Relaxed structures: P-3m1 SnSe2(0001) on P4/nmm SrTiN2(001)

6 cells of SnSe2(0001) on 5 of SrTiN2(001), with [11-20] along [100]; the film is strained by +1.1% and −2.7% in the plane and +1.6% along its normal. The learned potential PET-MAD placed the film on the substrate, for up to three pairs of terminations. DFT then relaxed up to 6 Å on each side of the interface, with the rest of the substrate held and the rest of the film rigid, and the same atoms of each slab alone.

The interface (60 N, 48 Se, 24 Sn, 30 Sr and 30 Ti atoms), relaxed in r2SCAN+rVV10:
192
Lattice="3.877 0 0 0 19.3852 0 0 0 60.48" pbc="T T F"
Sr 0.007 1.942 7.39
Sr 0.007 5.819 7.39
Sr 0.007 9.696 7.39
Sr 0.007 13.573 7.39
Sr 0.007 17.45 7.39
N 1.942 0 7.547
N 1.942 3.877 7.547
N 1.942 7.754 7.547
N 1.942 11.631 7.547
N 1.942 15.508 7.547
Ti 1.94 0.003 9.362
Ti 1.94 3.88 9.362
Ti 1.94 7.757 9.362
Ti 1.94 11.634 9.362
Ti 1.94 15.511 9.362
N 3.875 0.002 10.022
N 1.935 1.941 10.024
N 3.875 3.879 10.022
N 1.935 5.818 10.024
N 3.875 7.756 10.022
N 1.935 9.695 10.024
N 3.875 11.633 10.022
N 1.935 13.572 10.024
N 3.875 15.51 10.022
N 1.935 17.449 10.024
Ti 0 1.94 10.68
Ti 0 5.817 10.68
Ti 0 9.694 10.68
Ti 0 13.571 10.68
Ti 0 17.448 10.68
N 0 1.939 12.508
N 0 5.816 12.508
N 0 9.693 12.508
N 0 13.57 12.508
N 0 17.447 12.508
Sr 1.939 0 12.615
Sr 1.939 3.877 12.615
Sr 1.939 7.754 12.615
Sr 1.939 11.631 12.615
Sr 1.939 15.508 12.615
Sr 0 1.939 15.105
Sr 0 5.816 15.105
Sr 0 9.693 15.105
Sr 0 13.57 15.105
Sr 0 17.447 15.105
N 1.939 0 15.211
N 1.939 3.877 15.211
N 1.939 7.754 15.211
N 1.939 11.631 15.211
N 1.939 15.508 15.211
Ti 1.939 0 17.039
Ti 1.939 3.877 17.039
Ti 1.939 7.754 17.039
Ti 1.939 11.631 17.039
Ti 1.939 15.508 17.039
N 0 0 17.706
N 1.939 1.939 17.706
N 0 3.877 17.706
N 1.939 5.816 17.706
N 0 7.754 17.706
N 1.939 9.693 17.706
N 0 11.631 17.706
N 1.939 13.57 17.706
N 0 15.508 17.706
N 1.939 17.447 17.706
Ti 0 1.939 18.372
Ti 0 5.816 18.372
Ti 0 9.693 18.372
Ti 0 13.57 18.372
Ti 0 17.447 18.372
N 0 1.939 20.2
N 0 5.816 20.2
N 0 9.693 20.2
N 0 13.57 20.2
N 0 17.447 20.2
Sr 1.939 0 20.307
Sr 1.939 3.877 20.307
Sr 1.939 7.754 20.307
Sr 1.939 11.631 20.307
Sr 1.939 15.508 20.307
Sr 0 1.939 22.797
Sr 0 5.816 22.797
Sr 0 9.693 22.797
Sr 0 13.57 22.797
Sr 0 17.447 22.797
N 1.939 0 22.903
N 1.939 3.877 22.903
N 1.939 7.754 22.903
N 1.939 11.631 22.903
N 1.939 15.508 22.903
Ti 1.939 0.001 24.735
Ti 1.938 3.876 24.736
Ti 1.939 7.754 24.733
Ti 1.939 11.637 24.738
Ti 1.939 15.503 24.739
N 0 3.876 25.341
N 0 0.001 25.378
N 1.938 1.938 25.366
N 1.938 5.817 25.364
N 0 7.753 25.374
N 1.939 9.693 25.354
N 0 11.64 25.352
N 1.938 13.571 25.374
N 0 15.5 25.356
N 1.939 17.446 25.356
Ti 3.877 5.803 26.047
Ti 0.001 9.707 26.038
Ti 0.001 17.433 26.042
Ti 3.877 1.951 26.051
Ti 0 13.57 26.066
N 3.876 1.951 27.847
N 3.876 5.805 27.843
N 0.002 9.692 27.831
N 0.002 17.444 27.836
N 3.875 13.569 27.867
Sr 1.939 0.002 28.098
Sr 1.939 7.755 28.081
Sr 1.934 3.885 28.274
Sr 1.939 11.635 28.271
Sr 1.939 15.5 28.266
Se 3.833 10.405 31.101
Se 1.895 0.617 31.218
Se 3.837 3.898 31.151
Se 1.897 7.115 31.167
Se 1.897 13.575 31.151
Se 3.831 16.774 31.181
Sn 1.899 2.808 32.827
Sn 3.834 6.049 32.758
Sn 1.898 9.307 32.768
Sn 3.832 12.502 32.759
Sn 1.897 15.719 32.838
Sn 3.832 18.933 32.814
Se 1.896 5.019 34.342
Se 3.836 8.209 34.326
Se 1.893 11.466 34.348
Se 3.836 1.719 34.385
Se 3.835 14.621 34.392
Se 1.893 17.9 34.397
Se 1.894 0.745 37.455
Se 3.833 3.976 37.455
Se 1.894 7.207 37.455
Se 3.833 10.437 37.455
Se 1.894 13.668 37.455
Se 3.833 16.899 37.455
Sn 1.892 2.898 39.045
Sn 3.83 6.129 39.045
Sn 1.892 9.36 39.045
Sn 3.83 12.591 39.045
Sn 1.892 15.822 39.045
Sn 3.83 19.052 39.045
Se 3.831 1.818 40.631
Se 1.893 5.049 40.631
Se 3.831 8.279 40.631
Se 1.893 11.51 40.631
Se 3.831 14.741 40.631
Se 1.893 17.972 40.631
Se 1.894 0.745 43.773
Se 3.833 3.976 43.773
Se 1.894 7.207 43.773
Se 3.833 10.437 43.773
Se 1.894 13.668 43.773
Se 3.833 16.899 43.773
Sn 1.892 2.898 45.363
Sn 3.83 6.129 45.363
Sn 1.892 9.36 45.363
Sn 3.83 12.591 45.363
Sn 1.892 15.822 45.363
Sn 3.83 19.052 45.363
Se 3.831 1.818 46.949
Se 1.893 5.049 46.949
Se 3.831 8.279 46.949
Se 1.893 11.51 46.949
Se 3.831 14.741 46.949
Se 1.893 17.972 46.949
Se 1.902 0.76 49.997
Se 3.841 3.991 49.997
Se 1.902 7.222 49.997
Se 3.841 10.453 49.997
Se 1.902 13.684 49.997
Se 3.841 16.915 49.997
Sn 1.901 2.916 51.583
Sn 3.84 6.146 51.583
Sn 1.901 9.377 51.583
Sn 3.84 12.608 51.583
Sn 1.901 15.839 51.583
Sn 3.84 19.07 51.583
Se 3.839 1.84 53.159
Se 1.9 5.071 53.159
Se 3.839 8.302 53.159
Se 1.9 11.532 53.159
Se 3.839 14.763 53.159
Se 1.9 17.994 53.159

The strained slab of P-3m1 SnSe2(0001) alone (48 Se and 24 Sn atoms), relaxed in r2SCAN+rVV10:
72
Lattice="3.877 0 0 0 19.3852 0 0 0 35.84" pbc="T T F"
Se 1.898 0.671 6.963
Se 3.836 3.902 6.964
Se 1.899 7.134 6.965
Se 3.837 10.365 6.963
Se 1.899 13.597 6.964
Se 3.837 16.826 6.965
Sn 1.899 2.827 8.542
Sn 3.838 6.058 8.542
Sn 1.9 9.289 8.542
Sn 3.838 12.519 8.542
Sn 1.899 15.749 8.543
Sn 3.837 18.981 8.543
Se 3.835 1.752 10.126
Se 1.897 4.982 10.127
Se 3.836 8.214 10.126
Se 1.897 11.445 10.126
Se 3.835 14.674 10.126
Se 1.896 17.904 10.127
Se 1.891 0.69 13.172
Se 3.829 3.921 13.172
Se 1.891 7.151 13.172
Se 3.829 10.382 13.172
Se 1.891 13.613 13.172
Se 3.829 16.844 13.172
Sn 1.888 2.843 14.762
Sn 3.827 6.074 14.762
Sn 1.888 9.305 14.762
Sn 3.827 12.536 14.762
Sn 1.888 15.767 14.762
Sn 3.827 18.997 14.762
Se 3.828 1.763 16.349
Se 1.889 4.994 16.349
Se 3.828 8.224 16.349
Se 1.889 11.455 16.349
Se 3.828 14.686 16.349
Se 1.889 17.917 16.349
Se 1.891 0.69 19.49
Se 3.829 3.921 19.49
Se 1.891 7.151 19.49
Se 3.829 10.382 19.49
Se 1.891 13.613 19.49
Se 3.829 16.844 19.49
Sn 1.888 2.843 21.081
Sn 3.827 6.074 21.081
Sn 1.888 9.305 21.081
Sn 3.827 12.536 21.081
Sn 1.888 15.767 21.081
Sn 3.827 18.997 21.081
Se 3.828 1.763 22.667
Se 1.889 4.994 22.667
Se 3.828 8.224 22.667
Se 1.889 11.455 22.667
Se 3.828 14.686 22.667
Se 1.889 17.917 22.667
Se 1.899 0.705 25.715
Se 3.837 3.936 25.715
Se 1.899 7.167 25.715
Se 3.837 10.398 25.715
Se 1.899 13.629 25.715
Se 3.837 16.86 25.715
Sn 1.898 2.861 27.3
Sn 3.836 6.091 27.3
Sn 1.898 9.322 27.3
Sn 3.836 12.553 27.3
Sn 1.898 15.784 27.3
Sn 3.836 19.015 27.3
Se 3.835 1.785 28.877
Se 1.897 5.016 28.877
Se 3.835 8.246 28.877
Se 1.897 11.477 28.877
Se 3.835 14.708 28.877
Se 1.897 17.939 28.877
